Relaxed point defects in Ba3GeO (Pnma)

Each is one defect in a periodic cell, named by the atoms that it adds and removes. Nearby atoms may have rearranged, and its site needn't be the most stable one. Unless it was free, the lattice is the bulk crystal's, which may come from another functional.

Ag in place of one Ba atom (AgBa35Ge12O12, atomic moments summing to 0.3 μB), relaxed in r2SCAN+rVV10:
60
Lattice="7.5801 0 -7.5114 0 -10.7049 0 -7.5801 0 -15.0228" pbc="T T T"
Ba 0.091 -8.116 -22.026
Ba -1.617 -5.093 -20.534
Ba -1.363 -0.539 -20.307
O -3.71 -5.461 -18.832
Ge 0.109 -3.005 -18.799
O -3.65 -0.077 -18.81
Ge -0.11 -8.216 -18.728
Ba -3.785 -2.737 -18.293
Ba 1.696 -5.876 -17.15
Ag 1.541 -9.205 -16.848
Ba -1.982 -5.677 -16.798
Ba -2.001 -10.326 -16.676
Ba 0.006 -2.751 -15.592
Ge -3.952 -8.03 -15.15
Ge 3.389 -8.129 -15.11
O -7.444 -5.47 -15.072
O -0.006 -5.333 -14.995
Ge -3.493 -2.721 -15.009
O -7.442 -0.078 -15.037
O -2.761 -9.335 -14.252
Ba -0.275 -7.929 -14.296
Ba 2.382 -0.39 -13.604
Ba -5.129 -0.227 -13.53
Ba -5.343 -4.978 -13.372
Ba 2.225 -5.043 -13.415
Ba -1.667 -4.789 -12.81
Ba -1.523 -0.489 -12.774
Ba 4.031 -8.11 -11.862
Ba -3.692 -8.176 -11.8
Ge 0.443 -2.752 -11.36
O 3.891 -0.055 -11.363
O 3.9 -5.446 -11.315
O -3.527 -0.119 -11.341
O -3.776 -5.346 -11.229
Ge -0.268 -8.054 -11.058
Ba 3.766 -2.73 -10.804
Ba -4.223 -2.506 -10.59
Ba 1.663 -10.372 -9.768
Ba 1.706 -5.806 -9.695
Ba 5.524 -5.815 -9.216
Ba 5.51 -10.427 -9.131
Ba -2.243 -10.34 -9.092
Ba -2.15 -5.754 -9.143
Ba -0.05 -2.733 -8.14
Ge 3.674 -8.11 -7.638
O 0.094 -5.413 -7.551
O 0.106 -0.077 -7.557
Ge 4.184 -2.766 -7.487
Ge -3.407 -2.817 -7.364
Ba 0.256 -8.103 -7.059
Ba 2.33 -0.487 -6.018
Ba 2.248 -5.001 -5.946
Ba -1.491 -5.01 -5.388
Ba -1.462 -0.506 -5.383
Ba 3.98 -8.149 -4.356
Ge 0.359 -2.79 -3.816
Ge -0.104 -8.117 -3.741
Ba 1.703 -10.437 -2.236
Ba 1.789 -5.898 -2.132
Ba 0.055 -2.769 -0.531
